Relaxed crystal structures

Ba2Pd (Pnma), relaxed in r2SCAN+rVV10:
{"group": "Pnma", "cell": {"a": 8.307, "b": 5.079, "c": 10.372}, "sites": [["Ba", "4c", -0.0026, 0.25, 0.1616], ["Ba", "4c", 0.3592, 0.25, 0.9178], ["Pd", "4c", 0.2592, 0.25, 0.5913]]}

Sc2Pd (Fd-3m), relaxed in r2SCAN+rVV10:
{"group": "Fd-3m", "origin": 2, "cell": {"a": 12.404}, "sites": [["Sc", "16c", 0, 0, 0], ["Sc", "48f", 0.4409, 0.125, 0.125], ["Pd", "32e", 0.2143, 0.2143, 0.2143]]}

Li2Pd (P6/mmm), relaxed in r2SCAN+rVV10:
{"group": "P6/mmm", "cell": {"a": 4.205, "c": 2.674}, "sites": [["Li", "2c", "1/3", "2/3", 0], ["Pd", "1b", 0, 0, 0.5]]}

Sr2Pd (Pnma), relaxed in r2SCAN+rVV10:
{"group": "Pnma", "cell": {"a": 8.296, "b": 4.739, "c": 9.776}, "sites": [["Sr", "4c", 0.0191, 0.25, 0.1682], ["Sr", "4c", 0.1492, 0.25, 0.5684], ["Pd", "4c", 0.2616, 0.25, 0.8791]]}

Sr2Pd (C2/m), relaxed in r2SCAN+rVV10:
{"group": "C2/m", "cell": {"a": 14.139, "b": 4.155, "c": 9.288, "beta": 128.42}, "sites": [["Sr", "4i", 0.074, 0, 0.3853], ["Sr", "4i", 0.3179, 0, 0.9099], ["Pd", "4i", 0.389, 0, 0.3179]]}

Mg2Pd (Fd-3m), relaxed in r2SCAN+rVV10:
{"group": "Fd-3m", "origin": 2, "cell": {"a": 11.989}, "sites": [["Mg", "16c", 0, 0, 0], ["Mg", "48f", 0.4309, 0.125, 0.125], ["Pd", "32e", 0.2161, 0.2161, 0.2161]]}

PdSn2 (I41/acd), relaxed in r2SCAN+rVV10:
{"group": "I4_1/acd", "origin": 2, "cell": {"a": 6.503, "c": 24.427}, "sites": [["Pd", "16d", 0, 0.25, 0.3166], ["Sn", "16e", 0.2505, 0, 0.25], ["Sn", "16f", 0.1586, 0.4086, 0.125]]}

Li2Ag (P6/mmm), relaxed in r2SCAN+rVV10:
{"group": "P6/mmm", "cell": {"a": 4.455, "c": 2.775}, "sites": [["Li", "2c", "1/3", "2/3", 0], ["Ag", "1b", 0, 0, 0.5]]}
